Relaxed structures from a DFT study of these cases, among others:
- the reaction Al* + 3 F* + 2 SiBr4(g) → AlFBr2(g) + 2 SiFBr3(g) at the added Al atom (originally bonded to 5 F) on α-AlF3(01-12) with one added AlF3 unit
- the reaction Al* + 3 F* + 2 HBr(g) → AlFBr2(g) + 2 HF(g) at the added Al atom (originally bonded to 5 F) on α-AlF3(01-12) with one added AlF3 unit
- the reaction Al* + 3 F* → AlF3(g) at the added Al atom (originally bonded to 5 F) on α-AlF3(01-12) with one added AlF3 unit
- the reaction AlBr2* + F* → AlFBr2(g) at the added Al atom (originally bonded to 5 F) on α-AlF3(01-12) with one added AlF3 unit
- the reaction AlBr* + F* + HBr(g) → AlBr2* + HF(g) at the added Al atom (originally bonded to 5 F) on α-AlF3(01-12) with one added AlF3 unit
- the reaction AlBr* + F* + SiBr4(g) → AlBr2* + SiFBr3(g) at the added Al atom (originally bonded to 5 F) on α-AlF3(01-12) with one added AlF3 unit
- the etch reaction AlF3(s) + 2 HBr(g) → AlFBr2(g) + 2 HF(g) of bulk AlF3 (R-3c)
- the added Al atom (originally bonded to 5 F) carrying 1 Br (the surface has 1 F fewer) on α-AlF3(01-12) with one added AlF3 unit

They can include metastable forms and reference structures, such as a clean host or a free molecule. Learned potentials proposed many of the starting structures, and made any amorphous part.

A slab (Al49Br2F145), relaxed in r2SCAN+rVV10 with the first 56 atoms held:
196
Lattice="13.872 0 0 0.5614 13.8607 0 0 0 32.5" pbc="T T F"
F 6.68 0.451 6
F 13.616 0.451 6.001
F 3.353 3.916 6
F 10.285 3.914 6.001
F 6.958 7.379 6.001
F 13.898 7.383 6
F 3.633 10.847 6
F 10.57 10.849 6.001
F 1.965 0.369 7.363
F 8.901 0.369 7.363
F 3.991 1.794 7.396
F 10.927 1.794 7.397
F 5.574 3.834 7.363
F 12.509 3.834 7.362
F 0.663 5.26 7.395
F 7.6 5.259 7.396
F 2.246 7.3 7.363
F 9.181 7.299 7.362
F 4.272 8.725 7.396
F 11.207 8.725 7.395
F 5.854 10.765 7.363
F 12.791 10.765 7.363
F 0.944 12.19 7.396
F 7.88 12.19 7.396
Al 0.153 0.141 7.579
Al 7.089 0.141 7.579
Al 3.762 3.606 7.579
Al 10.697 3.606 7.58
Al 0.434 7.072 7.579
Al 7.37 7.071 7.579
Al 4.042 10.536 7.579
Al 10.978 10.537 7.579
Al 3.605 0.18 7.966
Al 10.541 0.18 7.967
Al 0.277 3.646 7.966
Al 7.214 3.645 7.967
Al 3.886 7.111 7.966
Al 10.822 7.111 7.965
Al 0.559 10.576 7.966
Al 7.494 10.576 7.966
F 6.93 1.913 8.076
F 13.866 1.913 8.076
F 2.002 3.298 8.083
F 8.938 3.297 8.086
F 3.603 5.378 8.076
F 10.539 5.378 8.075
F 5.611 6.763 8.085
F 12.546 6.763 8.082
F 7.211 8.843 8.075
F 14.147 8.843 8.077
F 2.283 10.227 8.084
F 9.219 10.228 8.083
F 3.883 12.308 8.076
F 10.819 12.308 8.077
F 5.891 13.693 8.084
F 12.827 13.693 8.084
F 11.038 3.35 9.422
F 0.808 6.823 9.413
F 7.745 6.805 9.426
F 4.416 10.259 9.422
F 11.35 10.269 9.425
F 8.037 13.734 9.422
F 4.097 3.346 9.451
F 1.08 13.767 9.463
F 3.294 0.615 9.607
F 10.248 0.607 9.62
F 13.898 4.042 9.613
F 6.957 4.066 9.624
F 3.563 7.537 9.611
F 10.503 7.534 9.613
F 7.179 10.993 9.618
F 14.121 10.968 9.623
F 4.566 12.392 10.846
F 5.473 0.592 10.857
F 12.408 0.601 10.944
F 7.654 2.008 10.904
F 4.271 5.472 10.864
F 11.207 5.485 10.894
F 5.729 7.524 10.865
F 12.66 7.563 10.889
F 0.941 8.927 10.933
F 7.872 8.942 10.9
F 2.404 10.972 10.894
F 9.337 10.995 10.887
F 11.496 12.408 10.879
F 0.695 2.013 11.032
F 9.084 4.091 10.981
Al 7.22 0.274 11.141
F 2.132 4.051 11.079
Al 0.538 7.201 11.136
Al 7.473 7.198 11.144
Al 4.156 10.661 11.14
Al 11.091 10.674 11.143
Al 0.286 0.253 11.224
Al 3.915 3.729 11.2
Al 10.82 3.737 11.155
Al 3.758 0.262 11.316
Al 4.014 7.197 11.338
Al 10.946 7.218 11.347
Al 10.684 0.279 11.355
Al 7.368 3.735 11.381
Al 0.383 3.754 11.353
Al 0.689 10.656 11.371
Al 7.624 10.673 11.357
F 12.517 3.359 11.49
F 13.972 5.521 11.507
F 3.517 2.013 11.639
F 10.405 2.042 11.627
F 5.644 3.353 11.553
F 7.085 5.5 11.625
F 2.257 6.864 11.596
F 9.192 6.885 11.611
F 3.768 8.965 11.611
F 10.685 8.979 11.613
F 5.871 10.349 11.62
F 12.803 10.337 11.621
F 7.377 12.437 11.617
F 14.315 12.399 11.616
F 2.586 13.772 11.602
F 9.489 13.796 11.608
F 6.893 0.733 12.888
F 3.859 4.211 12.921
F 10.722 4.194 12.94
F 14.101 7.518 12.923
F 7.152 7.651 12.884
F 3.849 11.144 12.885
F 10.785 11.14 12.883
F 0.044 0.575 12.975
F 4.414 6.949 13.048
F 4.757 13.768 13.018
F 7.724 3.481 13.118
F 0.389 3.768 13.126
F 11.326 6.957 13.066
F 1.065 10.345 13.094
F 8.001 10.405 13.084
F 11.604 13.848 13.065
F 4.349 2.061 14.283
F 2.346 7.498 14.338
F 2.183 0.628 14.368
F 9.059 0.636 14.397
F 11.272 2.145 14.369
F 9.291 7.588 14.386
F 4.52 9.064 14.395
F 11.453 9.079 14.417
F 5.987 11.028 14.446
F 1.264 12.449 14.425
F 8.142 12.536 14.432
Al 7.323 0.412 14.532
F 2.277 3.421 14.489
F 7.87 5.606 14.487
Al 7.551 7.337 14.538
Al 4.249 10.802 14.534
Al 11.183 10.82 14.536
F 12.93 11.01 14.455
Al 10.964 3.859 14.628
F 5.772 4.082 14.604
Al 0.625 7.308 14.595
Al 0.415 0.312 14.733
Al 4.026 3.816 14.668
Al 3.923 0.376 14.766
Al 10.829 0.395 14.887
F 0.126 2.063 14.87
Al 0.593 3.757 14.932
Al 4.116 7.302 14.873
Al 11.037 7.345 14.894
Al 0.83 10.759 14.938
Al 7.759 10.782 14.927
Al 7.521 3.847 14.992
F 0.886 5.563 14.957
F 13.131 13.854 15.05
F 5.678 0.08 15.129
F 9.328 3.507 15.102
F 3.772 5.534 15.058
F 10.736 5.546 15.09
F 5.92 7.013 15.105
F 12.836 7.031 15.101
F 7.429 8.985 15.145
F 2.645 10.467 15.137
F 9.553 10.477 15.104
F 11.03 12.456 15.146
F 7.203 2.033 15.183
F 12.671 4.084 15.15
F 0.532 8.952 15.171
F 4.143 12.483 15.156
F 3.608 0.981 16.419
F 3.75 3.386 16.401
F 3.762 7.742 16.439
F 10.533 0.884 16.452
F 10.738 7.735 16.483
F 0.532 11.139 16.528
F 7.471 11.206 16.508
F 1.2 3.445 16.622
F 7.374 4.235 16.599
Br 0.88 0.395 17.171
Al 2.539 2.272 17.204
Br 2.922 2.563 19.377

A slab (Al49Br2F145), relaxed in r2SCAN+rVV10 with the first 56 atoms held:
196
Lattice="13.872 0 0 0.5614 13.8607 0 0 0 32.5" pbc="T T F"
F 6.68 0.451 6
F 13.616 0.451 6.001
F 3.353 3.916 6
F 10.285 3.914 6.001
F 6.958 7.379 6.001
F 13.898 7.383 6
F 3.633 10.847 6
F 10.57 10.849 6.001
F 1.965 0.369 7.363
F 8.901 0.369 7.363
F 3.991 1.794 7.396
F 10.927 1.794 7.397
F 5.574 3.834 7.363
F 12.509 3.834 7.362
F 0.663 5.26 7.395
F 7.6 5.259 7.396
F 2.246 7.3 7.363
F 9.181 7.299 7.362
F 4.272 8.725 7.396
F 11.207 8.725 7.395
F 5.854 10.765 7.363
F 12.791 10.765 7.363
F 0.944 12.19 7.396
F 7.88 12.19 7.396
Al 0.153 0.141 7.579
Al 7.089 0.141 7.579
Al 3.762 3.606 7.579
Al 10.697 3.606 7.58
Al 0.434 7.072 7.579
Al 7.37 7.071 7.579
Al 4.042 10.536 7.579
Al 10.978 10.537 7.579
Al 3.605 0.18 7.966
Al 10.541 0.18 7.967
Al 0.277 3.646 7.966
Al 7.214 3.645 7.967
Al 3.886 7.111 7.966
Al 10.822 7.111 7.965
Al 0.559 10.576 7.966
Al 7.494 10.576 7.966
F 6.93 1.913 8.076
F 13.866 1.913 8.076
F 2.002 3.298 8.083
F 8.938 3.297 8.086
F 3.603 5.378 8.076
F 10.539 5.378 8.075
F 5.611 6.763 8.085
F 12.546 6.763 8.082
F 7.211 8.843 8.075
F 14.147 8.843 8.077
F 2.283 10.227 8.084
F 9.219 10.228 8.083
F 3.883 12.308 8.076
F 10.819 12.308 8.077
F 5.891 13.693 8.084
F 12.827 13.693 8.084
F 11.08 3.339 9.421
F 0.81 6.808 9.425
F 7.749 6.807 9.423
F 4.418 10.262 9.421
F 11.356 10.272 9.424
F 1.092 13.733 9.422
F 8.031 13.73 9.422
F 4.122 3.354 9.457
F 3.278 0.613 9.604
F 10.232 0.602 9.617
F 6.904 4.069 9.614
F 13.856 4.071 9.618
F 3.576 7.521 9.62
F 10.51 7.536 9.614
F 7.181 10.999 9.615
F 14.118 11.001 9.616
F 4.551 12.403 10.847
F 5.457 0.586 10.869
F 12.396 0.6 10.888
F 0.671 2.014 10.881
F 7.614 2.008 10.874
F 2.138 4.06 10.94
F 9.072 4.066 10.862
F 4.276 5.474 10.935
F 11.214 5.485 10.882
F 5.737 7.528 10.875
F 12.672 7.534 10.88
F 0.946 8.95 10.883
F 7.883 8.949 10.883
F 2.409 10.994 10.884
F 9.346 10.996 10.879
F 11.495 12.413 10.885
Al 0.274 0.277 11.137
Al 7.213 0.276 11.137
Al 10.818 3.744 11.138
Al 0.552 7.208 11.144
Al 7.487 7.205 11.141
Al 4.16 10.667 11.136
Al 11.097 10.674 11.141
Al 3.89 3.734 11.216
Al 3.74 0.269 11.31
Al 7.361 3.743 11.346
Al 10.68 0.282 11.354
Al 0.417 3.747 11.357
Al 4.025 7.206 11.36
Al 10.96 7.212 11.352
Al 0.694 10.676 11.352
Al 7.633 10.675 11.35
F 3.499 2.012 11.625
F 10.428 2.044 11.614
F 5.62 3.395 11.608
F 12.533 3.418 11.599
F 7.106 5.507 11.611
F 14.032 5.512 11.615
F 2.267 6.893 11.616
F 9.207 6.89 11.611
F 3.772 8.977 11.612
F 10.709 8.977 11.614
F 5.877 10.356 11.613
F 12.814 10.354 11.615
F 7.382 12.438 11.612
F 14.318 12.44 11.615
F 2.553 13.805 11.604
F 9.49 13.812 11.615
F 6.897 0.73 12.876
F 13.868 0.743 12.882
F 10.518 4.207 12.875
F 7.183 7.682 12.874
F 14.115 7.679 12.88
F 10.79 11.14 12.879
F 3.86 11.15 12.879
F 7.794 3.465 13.047
F 3.632 4.137 12.966
F 4.677 13.777 13.027
F 11.075 0.011 13.073
F 0.767 3.465 13.073
F 11.347 6.943 13.072
F 4.424 6.967 13.073
F 1.084 10.403 13.073
F 8.022 10.417 13.073
F 4.249 2.051 14.302
F 5.77 4.096 14.324
F 9.061 0.648 14.411
F 11.206 2.144 14.418
F 12.656 4.102 14.433
F 0.934 5.615 14.415
F 7.895 5.621 14.375
F 2.397 7.584 14.415
F 9.336 7.582 14.428
F 4.557 9.082 14.416
F 11.481 9.08 14.409
F 12.941 11.033 14.432
F 6.005 11.056 14.412
F 1.218 12.541 14.389
F 8.163 12.55 14.428
Al 0.358 0.409 14.536
Al 7.326 0.426 14.529
F 2.13 0.604 14.537
Al 10.916 3.885 14.529
Al 0.66 7.35 14.528
Al 7.593 7.35 14.523
Al 4.271 10.806 14.525
Al 11.197 10.813 14.529
Al 4.046 3.833 14.703
Al 3.912 0.36 14.78
Al 10.815 0.403 14.916
Al 0.557 3.865 14.909
Al 7.49 3.881 14.879
Al 4.164 7.318 14.913
Al 11.1 7.332 14.916
Al 0.835 10.794 14.911
Al 7.773 10.798 14.916
F 2.321 3.515 15.048
F 5.673 0.079 15.069
F 12.611 0.074 15.103
F 0.235 2.047 15.135
F 7.171 2.073 15.096
F 9.291 3.557 15.094
F 10.787 5.534 15.129
F 3.847 5.552 15.101
F 5.974 7.023 15.103
F 12.901 7.033 15.097
F 0.532 9.001 15.139
F 7.458 9.004 15.121
F 2.644 10.509 15.096
F 9.569 10.492 15.104
F 11.064 12.462 15.127
F 4.151 12.474 15.165
F 4.449 3.371 16.418
F 10.524 0.815 16.498
F 3.712 0.861 16.485
F 0.267 4.271 16.495
F 7.205 4.318 16.457
F 3.875 7.765 16.488
F 10.819 7.76 16.496
F 0.571 11.248 16.488
F 7.462 11.221 16.492
Al 4.319 2.102 17.635
Br 6.332 1.361 18.266
Br 2.648 2.587 19.015

A slab (Al49Br2F145), relaxed in r2SCAN+rVV10 with the first 56 atoms held:
196
Lattice="13.872 0 0 0.5614 13.8607 0 0 0 32.5" pbc="T T F"
F 6.68 0.451 6
F 13.616 0.451 6.001
F 3.353 3.916 6
F 10.285 3.914 6.001
F 6.958 7.379 6.001
F 13.898 7.383 6
F 3.633 10.847 6
F 10.57 10.849 6.001
F 1.965 0.369 7.363
F 8.901 0.369 7.363
F 3.991 1.794 7.396
F 10.927 1.794 7.397
F 5.574 3.834 7.363
F 12.509 3.834 7.362
F 0.663 5.26 7.395
F 7.6 5.259 7.396
F 2.246 7.3 7.363
F 9.181 7.299 7.362
F 4.272 8.725 7.396
F 11.207 8.725 7.395
F 5.854 10.765 7.363
F 12.791 10.765 7.363
F 0.944 12.19 7.396
F 7.88 12.19 7.396
Al 0.153 0.141 7.579
Al 7.089 0.141 7.579
Al 3.762 3.606 7.579
Al 10.697 3.606 7.58
Al 0.434 7.072 7.579
Al 7.37 7.071 7.579
Al 4.042 10.536 7.579
Al 10.978 10.537 7.579
Al 3.605 0.18 7.966
Al 10.541 0.18 7.967
Al 0.277 3.646 7.966
Al 7.214 3.645 7.967
Al 3.886 7.111 7.966
Al 10.822 7.111 7.965
Al 0.559 10.576 7.966
Al 7.494 10.576 7.966
F 6.93 1.913 8.076
F 13.866 1.913 8.076
F 2.002 3.298 8.083
F 8.938 3.297 8.086
F 3.603 5.378 8.076
F 10.539 5.378 8.075
F 5.611 6.763 8.085
F 12.546 6.763 8.082
F 7.211 8.843 8.075
F 14.147 8.843 8.077
F 2.283 10.227 8.084
F 9.219 10.228 8.083
F 3.883 12.308 8.076
F 10.819 12.308 8.077
F 5.891 13.693 8.084
F 12.827 13.693 8.084
F 11.082 3.335 9.417
F 0.81 6.808 9.424
F 7.748 6.806 9.419
F 4.417 10.266 9.425
F 11.358 10.269 9.426
F 1.072 13.737 9.417
F 8.003 13.746 9.449
F 4.123 3.359 9.457
F 3.319 0.622 9.605
F 10.259 0.603 9.619
F 6.886 4.064 9.607
F 13.848 4.076 9.615
F 3.576 7.521 9.621
F 10.506 7.535 9.614
F 7.188 10.984 9.62
F 14.121 11.001 9.617
F 9.066 4.063 10.838
F 12.402 0.615 10.929
F 0.662 2.02 10.878
F 7.612 2.006 10.911
F 2.132 4.072 10.933
F 4.274 5.477 10.936
F 11.209 5.478 10.88
F 5.735 7.532 10.883
F 12.669 7.531 10.875
F 0.949 8.95 10.882
F 7.886 8.934 10.899
F 2.412 10.999 10.894
F 9.352 10.982 10.886
F 4.564 12.404 10.861
F 11.526 12.404 10.893
F 5.463 0.585 10.996
Al 0.272 0.278 11.138
Al 10.811 3.736 11.13
Al 0.549 7.211 11.142
Al 7.485 7.199 11.136
Al 4.166 10.67 11.145
Al 11.104 10.669 11.145
Al 7.232 0.258 11.2
Al 3.883 3.737 11.212
Al 3.726 0.272 11.322
Al 7.352 3.742 11.319
Al 10.958 7.207 11.347
Al 10.689 0.273 11.364
Al 0.411 3.752 11.35
Al 4.019 7.21 11.362
Al 0.696 10.678 11.352
Al 7.638 10.663 11.361
F 2.537 13.787 11.531
F 3.475 2.024 11.616
F 10.42 2.04 11.616
F 5.615 3.401 11.619
F 12.525 3.421 11.6
F 7.095 5.505 11.588
F 14.024 5.517 11.613
F 2.262 6.894 11.619
F 9.204 6.877 11.609
F 3.767 8.977 11.615
F 10.712 8.968 11.62
F 5.88 10.34 11.616
F 12.818 10.34 11.617
F 7.386 12.411 11.626
F 14.305 12.44 11.619
F 9.523 13.765 11.579
F 0.085 0.74 12.903
F 7.08 0.654 12.937
F 10.492 4.197 12.869
F 7.177 7.618 12.889
F 14.102 7.684 12.88
F 3.875 11.143 12.894
F 10.794 11.134 12.885
F 7.808 3.574 13.027
F 3.63 4.15 12.965
F 11.066 0.018 13.094
F 0.769 3.48 13.063
F 11.35 6.925 13.068
F 4.41 6.968 13.079
F 1.088 10.399 13.071
F 8.023 10.372 13.082
F 4.455 13.783 13.053
F 4.212 2.058 14.27
F 11.22 2.148 14.448
F 12.643 4.134 14.386
F 5.765 4.187 14.369
F 0.922 5.629 14.423
F 2.381 7.597 14.414
F 9.324 7.556 14.377
F 4.555 9.08 14.433
F 11.496 9.067 14.405
F 6.018 11.038 14.438
F 12.948 11.037 14.423
F 1.26 12.546 14.363
F 8.247 12.481 14.449
F 9.089 0.681 14.514
Al 10.914 3.876 14.515
Al 0.642 7.363 14.53
Al 7.581 7.358 14.545
Al 4.28 10.811 14.545
Al 11.204 10.806 14.533
Al 0.378 0.408 14.574
F 7.884 5.609 14.617
Al 7.358 0.354 14.703
Al 4.009 3.832 14.699
F 6.191 13.806 14.746
Al 3.92 0.358 14.821
Al 7.479 3.847 14.816
F 2.128 0.618 14.855
F 7.018 2.123 14.868
Al 0.531 3.876 14.893
Al 4.14 7.323 14.916
Al 11.087 7.325 14.898
Al 0.845 10.805 14.898
Al 7.795 10.782 14.929
Al 10.831 0.392 14.952
F 12.632 0.044 15.096
F 0.184 2.07 15.101
F 2.291 3.527 15.051
F 9.263 3.531 15.075
F 10.76 5.516 15.129
F 3.816 5.554 15.111
F 5.953 7.027 15.11
F 12.885 7.033 15.108
F 0.517 9.011 15.144
F 7.467 8.985 15.147
F 9.593 10.443 15.121
F 2.644 10.497 15.096
F 11.069 12.448 15.152
F 4.146 12.46 15.222
F 4.452 3.315 16.373
F 4.196 0.893 16.511
F 0.217 4.272 16.478
F 10.757 7.733 16.475
F 3.864 7.764 16.497
F 7.478 11.141 16.52
F 0.577 11.281 16.469
F 10.635 0.8 16.551
Br 7.176 0.432 17.217
Br 7.134 4.01 17.217
Al 5.369 2.087 17.312
F 4.884 2.165 18.867

A slab (Al49Br2F145), relaxed in r2SCAN+rVV10 with the first 56 atoms held:
196
Lattice="13.872 0 0 0.5614 13.8607 0 0 0 32.5" pbc="T T F"
F 6.68 0.451 6
F 13.616 0.451 6.001
F 3.353 3.916 6
F 10.285 3.914 6.001
F 6.958 7.379 6.001
F 13.898 7.383 6
F 3.633 10.847 6
F 10.57 10.849 6.001
F 1.965 0.369 7.363
F 8.901 0.369 7.363
F 3.991 1.794 7.396
F 10.927 1.794 7.397
F 5.574 3.834 7.363
F 12.509 3.834 7.362
F 0.663 5.26 7.395
F 7.6 5.259 7.396
F 2.246 7.3 7.363
F 9.181 7.299 7.362
F 4.272 8.725 7.396
F 11.207 8.725 7.395
F 5.854 10.765 7.363
F 12.791 10.765 7.363
F 0.944 12.19 7.396
F 7.88 12.19 7.396
Al 0.153 0.141 7.579
Al 7.089 0.141 7.579
Al 3.762 3.606 7.579
Al 10.697 3.606 7.58
Al 0.434 7.072 7.579
Al 7.37 7.071 7.579
Al 4.042 10.536 7.579
Al 10.978 10.537 7.579
Al 3.605 0.18 7.966
Al 10.541 0.18 7.967
Al 0.277 3.646 7.966
Al 7.214 3.645 7.967
Al 3.886 7.111 7.966
Al 10.822 7.111 7.965
Al 0.559 10.576 7.966
Al 7.494 10.576 7.966
F 6.93 1.913 8.076
F 13.866 1.913 8.076
F 2.002 3.298 8.083
F 8.938 3.297 8.086
F 3.603 5.378 8.076
F 10.539 5.378 8.075
F 5.611 6.763 8.085
F 12.546 6.763 8.082
F 7.211 8.843 8.075
F 14.147 8.843 8.077
F 2.283 10.227 8.084
F 9.219 10.228 8.083
F 3.883 12.308 8.076
F 10.819 12.308 8.077
F 5.891 13.693 8.084
F 12.827 13.693 8.084
F 11.055 3.346 9.42
F 0.809 6.812 9.415
F 7.744 6.805 9.426
F 4.418 10.255 9.419
F 11.353 10.271 9.424
F 8.041 13.732 9.418
F 4.112 3.35 9.456
F 1.077 13.76 9.463
F 3.29 0.617 9.603
F 10.254 0.608 9.62
F 6.93 4.065 9.622
F 13.863 4.066 9.607
F 3.566 7.524 9.616
F 10.499 7.538 9.612
F 7.18 10.997 9.616
F 14.12 10.986 9.62
F 5.474 0.593 10.848
F 4.567 12.392 10.835
F 7.639 2.012 10.89
F 9.073 4.083 10.93
F 4.27 5.469 10.905
F 11.203 5.489 10.884
F 5.728 7.521 10.873
F 12.661 7.55 10.873
F 0.942 8.939 10.9
F 7.874 8.943 10.891
F 2.408 10.98 10.884
F 9.342 10.995 10.88
F 11.5 12.413 10.881
F 12.412 0.608 10.955
F 0.681 2.014 10.966
F 2.132 4.054 10.998
Al 7.223 0.276 11.134
Al 10.813 3.743 11.143
Al 0.54 7.21 11.131
Al 7.476 7.202 11.144
Al 4.159 10.662 11.135
Al 11.096 10.678 11.141
Al 0.291 0.265 11.227
Al 3.901 3.726 11.211
Al 3.76 0.26 11.305
Al 0.392 3.754 11.327
Al 10.947 7.22 11.345
Al 10.689 0.283 11.358
Al 7.361 3.739 11.371
Al 4.014 7.198 11.35
Al 0.693 10.668 11.362
Al 7.629 10.674 11.352
F 12.516 3.401 11.54
F 3.512 2.007 11.632
F 10.412 2.047 11.621
F 5.631 3.376 11.592
F 7.093 5.503 11.623
F 13.997 5.523 11.559
F 2.254 6.88 11.607
F 9.195 6.889 11.612
F 3.771 8.966 11.612
F 10.695 8.981 11.613
F 5.875 10.35 11.615
F 12.808 10.343 11.617
F 7.383 12.439 11.614
F 14.319 12.414 11.628
F 2.588 13.777 11.601
F 9.494 13.804 11.606
F 6.907 0.741 12.874
F 10.623 4.211 12.909
F 14.091 7.611 12.891
F 7.155 7.66 12.883
F 3.853 11.139 12.877
F 10.785 11.144 12.88
F 0.077 0.635 12.985
F 3.743 4.163 12.951
F 4.768 13.759 13
F 7.743 3.482 13.101
F 0.555 3.627 13.071
F 4.405 6.944 13.065
F 11.337 6.958 13.065
F 1.08 10.365 13.082
F 8.014 10.398 13.074
F 11.619 13.858 13.071
F 4.353 2.051 14.284
F 2.216 0.65 14.382
F 9.078 0.65 14.404
F 11.25 2.164 14.373
F 2.356 7.544 14.367
F 9.299 7.602 14.379
F 4.529 9.061 14.41
F 11.466 9.088 14.422
F 5.998 11.026 14.416
F 12.937 11.033 14.423
F 1.275 12.483 14.415
F 8.182 12.535 14.396
Al 7.349 0.411 14.514
F 5.763 4.091 14.53
F 7.876 5.613 14.47
Al 7.559 7.345 14.535
Al 0.622 7.358 14.549
Al 4.257 10.794 14.525
Al 11.193 10.829 14.531
Al 10.914 3.879 14.581
Al 0.449 0.352 14.748
Al 3.959 0.353 14.744
F 2.274 3.4 14.708
Al 4.028 3.799 14.705
F 0.881 5.598 14.66
Al 10.851 0.405 14.896
Al 0.559 3.816 14.875
F 12.647 4.153 14.889
Al 4.122 7.295 14.892
Al 11.045 7.351 14.895
Al 0.835 10.792 14.923
Al 7.769 10.791 14.909
F 0.139 2.101 14.965
Al 7.501 3.854 14.968
F 5.712 0.046 15.083
F 12.601 0.032 15.064
F 9.301 3.517 15.113
F 3.774 5.52 15.087
F 10.709 5.556 15.091
F 5.93 7.013 15.105
F 12.851 7.044 15.105
F 7.437 8.994 15.143
F 2.645 10.48 15.127
F 9.563 10.485 15.103
F 4.156 12.472 15.136
F 11.051 12.466 15.144
F 7.192 2.035 15.159
F 0.519 8.989 15.154
F 3.76 0.886 16.429
F 10.554 0.877 16.464
F 3.903 3.31 16.457
F 3.793 7.731 16.464
F 10.745 7.734 16.485
F 0.515 11.174 16.509
F 7.465 11.242 16.481
F 7.301 4.249 16.568
Br 1.02 0.358 17.185
Al 2.792 2.138 17.314
Br 0.973 3.926 17.291
F 3.253 2.128 18.878
